Relaxed point defects in AlIn3S6 (I41/amd)

Each is one defect in a periodic cell, named by the atoms that it adds and removes. Nearby atoms may have rearranged, and its site needn't be the most stable one. Unless it was free, the lattice is the bulk crystal's, which may come from another functional.

Zn in place of one In atom (Al8In23S48Zn, charge -1), relaxed in r2SCAN:
80
Lattice="-7.5098 -7.5098 0 7.5098 -7.5098 0 -3.7549 -3.7549 16.0185" pbc="T T T"
In 0.069 -3.648 0.048
S -1.887 -9.416 0.072
S 1.926 -9.388 0.074
S 5.513 -9.421 0.073
S -5.519 -9.371 0.155
Al -3.705 -9.442 1.431
Al 3.735 -9.42 1.449
S -0.05 -15.011 2.288
In -5.722 -5.788 2.412
S 0.071 -11.394 2.455
S -0.005 -7.444 2.499
S 0.034 -3.81 2.539
In -1.734 -13.172 2.588
In 1.793 -5.651 2.574
In -1.764 -5.605 2.58
S -3.715 -7.489 2.733
S 3.739 -7.485 2.744
S -3.767 -3.839 2.731
S -3.717 -11.354 2.759
S -5.605 -5.665 5.217
S -1.915 -13.158 5.265
S -1.925 -5.633 5.271
S 1.927 -5.64 5.272
In -3.742 -11.175 5.407
In 3.704 -11.188 5.379
In -3.76 -7.598 5.406
In 3.74 -7.617 5.405
S -5.565 -9.394 5.517
S -1.934 -9.383 5.521
S 1.912 -9.387 5.527
S 5.541 -9.409 5.507
Al 0.016 -13.153 6.552
Al -0.004 -5.636 6.56
S 0.003 -14.963 7.927
S 0.001 -11.343 7.935
S 0 -3.827 7.937
In -5.624 -9.394 8.006
In -1.87 -9.378 8.005
In 1.874 -9.387 8.02
S -0.007 -7.431 7.955
In -1.88 -1.899 7.995
S -3.755 -14.958 8.075
S -3.748 -11.338 8.072
S -3.754 -7.433 8.078
S -3.766 -3.827 8.066
Al -3.756 -13.147 9.448
Al -3.742 -5.622 9.461
S -9.325 -9.385 10.488
S -5.691 -9.388 10.492
S -1.835 -9.386 10.494
S 1.79 -9.372 10.507
In -7.513 -11.173 10.612
In -0.014 -11.162 10.612
In -7.506 -7.601 10.592
In -0.041 -7.584 10.635
S -5.677 -13.142 10.741
S -1.828 -13.139 10.74
S 1.84 -13.132 10.748
S -1.851 -5.598 10.795
S 0.037 -14.941 13.248
S -7.464 -11.288 13.279
S -0.012 -11.291 13.27
S -0.009 -7.425 13.283
In -5.514 -13.163 13.434
In -1.956 -13.135 13.444
In -5.49 -5.612 13.422
S -3.726 -14.966 13.477
S -3.75 -11.33 13.512
S -3.686 -7.391 13.562
In -1.966 -5.491 13.593
S 3.705 -11.285 13.723
Al -0.021 -9.357 14.565
Al -7.46 -9.338 14.585
S -9.279 -9.404 15.855
S -5.641 -9.358 15.941
S -1.828 -9.385 15.943
S 1.761 -9.358 15.939
In -3.69 -15.118 15.971
In -3.766 -11.261 16.014
Zn 3.281 -11.266 16.014

Zn in place of one In atom (Al8In23S48Zn, charge +1), loosely relaxed in r2SCAN:
80
Lattice="-7.5098 -7.5098 0 7.5098 -7.5098 0 -3.7549 -3.7549 16.0185" pbc="T T T"
S 5.468 -9.436 0.019
In -0.01 -7.502 0.017
In -0.096 -3.741 0.031
S -1.893 -9.461 0.123
S 1.891 -9.396 0.106
S -5.587 -9.134 0.406
Al 3.727 -9.429 1.435
Al -3.597 -9.354 1.561
S -6.858 -8.033 1.638
In -5.484 -5.834 2.248
S 0.087 -11.744 2.442
S 0.022 -7.461 2.522
S 0.025 -3.788 2.525
In -2.014 -13.009 2.575
In 1.765 -5.653 2.624
S 3.83 -7.477 2.739
In -1.707 -5.589 2.695
S -3.76 -3.831 2.723
S -3.795 -11.26 2.821
S -3.594 -7.463 2.822
S -1.916 -13.171 5.237
S -5.605 -5.69 5.176
S -1.919 -5.621 5.313
S 1.94 -5.642 5.279
In 3.66 -11.188 5.41
In -3.752 -11.178 5.528
S -5.567 -9.393 5.547
S -1.951 -9.386 5.549
S 1.897 -9.366 5.526
S 5.533 -9.431 5.497
In -3.772 -7.585 5.52
In 3.756 -7.626 5.465
Al 0.035 -13.151 6.543
Al 0.008 -5.641 6.589
S -0.019 -14.965 7.917
S 0.005 -11.339 7.929
S 0.016 -3.824 7.949
In -5.639 -9.371 8.036
In -1.85 -9.377 8.031
In 1.865 -9.363 8.036
S -0.001 -7.429 7.986
In -1.875 -1.93 7.991
S -3.748 -14.965 8.099
S -3.75 -11.328 8.126
S -3.751 -7.437 8.124
S -3.786 -3.818 8.064
Al -3.763 -13.157 9.47
Al -3.762 -5.602 9.457
S -9.326 -9.406 10.49
S -5.7 -9.365 10.523
S -1.832 -9.385 10.523
S 1.786 -9.376 10.537
In -7.489 -11.165 10.598
In -0.019 -11.161 10.601
In -7.543 -7.602 10.565
S 1.816 -13.13 10.722
In -0.034 -7.599 10.674
S -5.687 -13.148 10.767
S -1.835 -13.137 10.757
S -1.853 -5.594 10.776
S 0.045 -14.919 13.224
S -7.477 -11.304 13.295
S -0.04 -11.277 13.292
In -5.523 -5.624 13.326
In -5.52 -13.158 13.422
In -1.971 -13.113 13.427
S -0.052 -7.376 13.368
In -2.043 -5.379 13.407
S -3.742 -14.954 13.48
S -3.767 -11.315 13.546
S 3.63 -11.227 13.586
S -3.646 -7.339 13.589
Al -7.413 -9.309 14.52
Al -0.078 -9.356 14.564
S -9.25 -9.381 15.742
Zn 3.064 -11.231 15.802
In -3.656 -15.12 15.955
S -5.67 -9.387 15.979
S 1.735 -9.352 15.981
S -1.838 -9.334 15.994

Zn in place of one In atom (Al8In23S48Zn, atomic moments summing to 0.7 μB), relaxed in r2SCAN:
80
Lattice="-7.5098 -7.5098 0 7.5098 -7.5098 0 -3.7549 -3.7549 16.0185" pbc="T T T"
S -1.889 -9.423 0.065
S 1.918 -9.407 0.073
S 5.509 -9.411 0.074
In 0.045 -3.644 0.056
S -5.523 -9.355 0.152
Al -3.699 -9.435 1.436
Al 3.725 -9.419 1.453
S -0.022 -14.985 2.269
S 0.055 -11.425 2.445
In -5.674 -5.767 2.433
S 0.007 -7.437 2.496
S 0.024 -3.802 2.541
In -1.777 -13.188 2.599
In -1.772 -5.609 2.598
In 1.806 -5.635 2.587
S -3.706 -7.491 2.734
S 3.74 -7.486 2.74
S -3.765 -3.837 2.73
S -3.718 -11.346 2.755
S -5.603 -5.666 5.205
S -1.913 -13.164 5.256
S -1.924 -5.634 5.268
S 1.927 -5.639 5.27
In -3.743 -11.18 5.422
In 3.709 -11.191 5.402
In -3.757 -7.598 5.424
In 3.74 -7.615 5.423
S -5.556 -9.395 5.515
S -1.941 -9.386 5.516
S 1.92 -9.39 5.524
S 5.537 -9.408 5.505
Al 0.018 -13.154 6.549
Al -0.003 -5.636 6.564
S 0.004 -14.963 7.925
S 0.004 -11.341 7.927
S 0.001 -3.824 7.933
In -5.624 -9.391 8.007
In -1.871 -9.381 8.002
In 1.875 -9.383 8.02
S -0.007 -7.435 7.951
In -1.877 -1.895 7.996
S -3.753 -14.959 8.079
S -3.749 -11.337 8.074
S -3.752 -7.433 8.085
S -3.764 -3.824 8.071
Al -3.755 -13.146 9.448
Al -3.74 -5.621 9.464
S -9.317 -9.388 10.492
S -5.698 -9.388 10.496
S -1.828 -9.386 10.494
S 1.783 -9.374 10.509
In -7.512 -11.176 10.594
In -0.014 -11.167 10.588
In -7.507 -7.601 10.58
In -0.04 -7.584 10.618
S -5.677 -13.142 10.744
S -1.827 -13.141 10.744
S 1.84 -13.129 10.756
S -1.851 -5.601 10.806
S 0.034 -14.943 13.253
S -7.457 -11.286 13.28
S -0.011 -11.291 13.272
S -0.009 -7.428 13.284
In -5.523 -13.161 13.415
In -1.946 -13.143 13.428
In -5.53 -5.593 13.41
S -3.73 -14.973 13.473
S -3.744 -11.336 13.516
S -3.699 -7.356 13.569
In -1.918 -5.504 13.576
S -3.777 -3.795 13.745
Al -0.03 -9.359 14.56
Al -7.454 -9.34 14.577
S -9.28 -9.419 15.857
S -5.643 -9.352 15.947
S -1.837 -9.369 15.941
S 1.755 -9.368 15.938
In -3.711 -15.129 15.959
In -3.769 -11.264 16.015
Zn 3.269 -11.267 16.016
